Relaxed structures: Pmn21 Cu2HgSiS4(110) on P63/m Ba4Ta2O9(10-12)

2 cells of Cu2HgSiS4(110) on 1 of Ba4Ta2O9(10-12), with [001] along [1-210]; the film is strained by −1.9% and −2.9% in the plane and +2.5% along its normal. The learned potential PET-MAD placed the film on the substrate, for up to three pairs of terminations. DFT then relaxed up to 6 Å on each side of the interface, with the rest of the substrate held and the rest of the film rigid, and the same atoms of each slab alone.

The strained slab of Pmn21 Cu2HgSiS4(110) alone (40 Cu, 20 Hg, 80 S and 20 Si atoms), relaxed in r2SCAN+rVV10:
160
Lattice="6.0694 0 0 0 19.4946 0 0 0 38.4" pbc="T T F"
S 0.269 1.52 7.083
S 0.268 11.264 7.084
Hg 4.019 0.992 7.595
Hg 4.017 10.743 7.598
S 2.824 8.604 7.664
S 2.82 18.352 7.666
Cu 0.767 9.347 8.091
Cu 0.763 19.098 8.093
S 0.016 4.748 8.236
S 0.015 14.494 8.235
Si 0.677 2.834 8.743
Si 0.676 12.58 8.743
S 2.817 2.835 8.881
Cu 4.019 4.689 8.932
S 2.816 12.584 8.882
Cu 4.019 14.439 8.932
S 5.741 8.001 9.425
S 5.739 17.747 9.425
Si 3.621 8.132 9.588
Si 3.619 17.88 9.589
Cu 0.549 6.003 10.037
S 2.818 6.209 9.964
Cu 0.547 15.749 10.036
S 2.816 15.957 9.964
S 5.963 2.175 10.653
S 5.963 11.922 10.653
Cu 3.715 1.95 10.765
Cu 3.714 11.696 10.766
S 3.17 9.507 11.17
S 3.169 19.255 11.171
Hg 0.641 9.542 11.256
Hg 0.641 19.288 11.255
Hg 3.74 5.435 12.199
S 0.157 5.469 12.221
S 0.156 15.216 12.221
Hg 3.739 15.183 12.199
Cu 0.66 3.278 12.496
Cu 0.66 13.026 12.496
S 2.902 3.071 12.626
S 2.902 12.818 12.626
Cu 3.691 8.801 13.267
Cu 3.691 18.549 13.267
S 5.933 8.721 13.541
S 5.933 18.469 13.541
Si 0.648 6.763 13.851
Si 0.648 16.51 13.851
S 2.761 6.872 14.017
S 2.761 16.619 14.017
S 5.794 2.368 14.341
S 5.794 12.115 14.341
Si 3.682 2.47 14.517
Si 3.682 12.217 14.517
S 2.9 0.514 14.833
S 2.9 10.261 14.833
Cu 0.66 0.449 15.101
Cu 0.66 10.196 15.101
S 5.94 6.156 15.741
S 5.94 15.903 15.741
Cu 3.695 5.961 15.859
Cu 3.695 15.708 15.859
S 3.192 3.764 16.153
S 3.192 13.511 16.153
Hg 0.677 3.748 16.258
Hg 0.677 13.496 16.258
Hg 3.715 9.538 17.138
Hg 3.715 19.286 17.138
S 0.158 9.547 17.23
S 0.158 19.295 17.23
Cu 0.66 7.35 17.516
Cu 0.66 17.097 17.516
S 2.902 7.142 17.646
S 2.902 16.889 17.646
Cu 3.691 3.125 18.287
Cu 3.691 12.873 18.287
S 5.933 3.046 18.561
S 5.933 12.793 18.561
Si 0.648 1.087 18.871
Si 0.648 10.834 18.871
S 2.761 1.196 19.037
S 2.761 10.943 19.037
S 5.794 6.439 19.361
S 5.794 16.186 19.361
Si 3.682 6.541 19.537
Si 3.682 16.289 19.537
S 2.9 4.585 19.853
S 2.9 14.333 19.853
Cu 0.66 4.52 20.121
Cu 0.66 14.267 20.121
S 5.94 0.48 20.761
S 5.94 10.227 20.761
Cu 3.695 0.285 20.879
Cu 3.695 10.032 20.879
S 3.192 7.835 21.173
S 3.192 17.582 21.173
Hg 0.677 7.82 21.278
Hg 0.677 17.567 21.278
Hg 3.715 3.862 22.158
Hg 3.715 13.61 22.158
S 0.158 3.871 22.25
S 0.158 13.619 22.25
Cu 0.66 1.674 22.536
Cu 0.66 11.421 22.536
S 2.902 1.466 22.666
S 2.902 11.213 22.666
Cu 3.691 7.197 23.308
Cu 3.691 16.944 23.308
S 5.933 7.117 23.582
S 5.933 16.864 23.582
Si 0.648 5.158 23.891
Si 0.648 14.906 23.891
S 2.761 5.267 24.057
S 2.761 15.014 24.057
S 5.794 0.763 24.381
S 5.794 10.511 24.381
Si 3.682 0.865 24.557
Si 3.682 10.613 24.557
S 2.9 8.657 24.873
S 2.9 18.404 24.873
Cu 0.66 8.591 25.141
Cu 0.66 18.338 25.141
S 5.94 4.551 25.781
S 5.94 14.299 25.781
Cu 3.695 4.356 25.899
Cu 3.695 14.103 25.899
Hg 0.706 2.179 26.211
S 3.193 2.17 26.177
Hg 0.706 11.926 26.211
S 3.193 11.917 26.177
Hg 3.675 7.819 27.174
S 0.133 7.875 27.227
S 0.133 17.623 27.227
Hg 3.675 17.566 27.174
Cu 0.671 5.688 27.625
Cu 0.671 15.435 27.625
S 2.926 5.436 27.753
S 2.926 15.184 27.753
S 5.833 1.421 28.435
Cu 3.555 1.687 28.368
S 5.833 11.168 28.435
Cu 3.555 11.434 28.368
Si 0.584 9.25 28.811
Si 0.584 18.998 28.811
S 2.697 9.403 28.967
S 2.697 19.15 28.967
Cu 0.999 2.918 29.462
S 5.859 4.777 29.516
Cu 0.999 12.666 29.462
S 5.859 14.524 29.516
Si 3.722 4.786 29.666
Si 3.722 14.533 29.666
S 3.048 2.883 30.207
S 3.048 12.63 30.207
Cu 3.795 8.027 30.273
Cu 3.795 17.774 30.273
S 5.852 8.768 30.728
S 5.852 18.515 30.728
Hg 0.989 6.632 30.8
Hg 0.989 16.38 30.8
S 3.319 6.116 31.306
S 3.319 15.864 31.306
